Relaxed structures: Fm-3m Au(100) on P-3m1 La2O2S(0001)

5 cells of Au(100) on 3 of La2O2S(0001), with [001] along [11-20]; the film is strained by +2.2% and −1.7% in the plane and −0.4% along its normal. The learned potential PET-MAD placed the film on the substrate, for up to three pairs of terminations. DFT then relaxed up to 6 Å on each side of the interface, with the rest of the substrate held and the rest of the film rigid, and the same atoms of each slab alone.

The interface (Au30La18O18S9), relaxed in r2SCAN+rVV10:
75
Lattice="4.0424 0 0 -2.0212 10.5025 0 0 0 44.8" pbc="T T F"
O -0.005 2.33 6.615
O 2.016 5.831 6.615
O -0.005 9.332 6.615
La 2.015 1.164 7.183
La -0.006 4.665 7.183
La 2.015 8.166 7.183
S 4.037 0 9.15
S 2.016 3.501 9.15
S -0.005 7.002 9.15
La -0.007 2.331 11.108
La 2.014 5.832 11.108
La -0.007 9.332 11.108
O 2.021 1.167 11.74
O 0 4.668 11.74
O 2.021 8.169 11.74
O 0 2.334 13.52
O 2.021 5.835 13.52
O 0 9.336 13.52
La 2.021 1.167 14.154
La 0 4.668 14.154
La 2.021 8.169 14.154
S 0 0 16.095
S 2.021 3.501 16.095
S 0 7.002 16.095
La 0 2.334 18.037
La 2.021 5.835 18.037
La 0 9.336 18.037
O 2.021 1.167 18.671
O 0 4.668 18.671
O 2.021 8.169 18.671
O 0 2.334 20.451
O 2.021 5.835 20.451
O 0 9.336 20.451
La 2.021 1.168 21.089
La -0.001 4.67 21.087
La 2.02 8.169 21.084
S 2.021 3.518 23.037
S 0 7.009 23.029
S 2.021 10.491 23.018
La -0.001 2.315 24.995
La 2.021 5.839 24.966
La 0 9.367 24.965
O 2.02 1.158 25.384
O -0.001 4.729 25.535
O 2.022 8.16 25.524
Au 0.01 5.473 27.788
Au 2.032 7.758 27.804
Au 2.025 3.363 27.997
Au 0.006 1.355 28.119
Au 0.009 9.872 28.111
Au 2.03 5.604 29.831
Au 0.006 7.591 29.837
Au 0.006 3.525 30.025
Au 2.028 1.394 30.145
Au 2.027 9.702 30.069
Au 2.029 3.549 32.026
Au 0.008 5.607 31.973
Au 2.026 7.614 31.979
Au 0.004 9.694 32.032
Au 0.006 1.367 32.071
Au 2.027 1.365 34.067
Au 0.006 3.465 34.067
Au 2.027 5.566 34.067
Au 0.005 7.666 34.067
Au 2.027 9.767 34.067
Au 0.002 1.357 36.126
Au 2.023 3.458 36.126
Au 0.002 5.558 36.126
Au 2.023 7.659 36.126
Au 0.002 9.759 36.126
Au 2.024 1.358 38.156
Au 0.003 3.459 38.156
Au 2.024 5.559 38.156
Au 0.003 7.66 38.156
Au 2.024 9.76 38.156

The strained slab of Fm-3m Au(100) alone (Au30), relaxed in r2SCAN+rVV10:
30
Lattice="4.0424 0 0 -2.0212 10.5025 0 0 0 24" pbc="T T F"
Au 0.003 1.388 6.939
Au 2.024 3.489 6.939
Au 0.003 5.589 6.939
Au 2.024 7.69 6.939
Au 0.003 9.79 6.939
Au 2.024 1.388 8.955
Au 0.003 3.489 8.955
Au 2.024 5.589 8.955
Au 0.003 7.69 8.955
Au 2.024 9.79 8.955
Au 0.003 1.389 10.972
Au 2.025 3.49 10.972
Au 0.003 5.59 10.972
Au 2.025 7.691 10.972
Au 0.003 9.791 10.972
Au 2.025 1.389 13.025
Au 0.004 3.49 13.025
Au 2.025 5.59 13.025
Au 0.004 7.691 13.025
Au 2.025 9.791 13.025
Au 0.001 1.382 15.084
Au 2.022 3.482 15.084
Au 0.001 5.583 15.084
Au 2.022 7.683 15.084
Au 0.001 9.784 15.084
Au 2.022 1.383 17.114
Au 0.001 3.483 17.114
Au 2.022 5.584 17.114
Au 0.001 7.684 17.114
Au 2.022 9.785 17.114
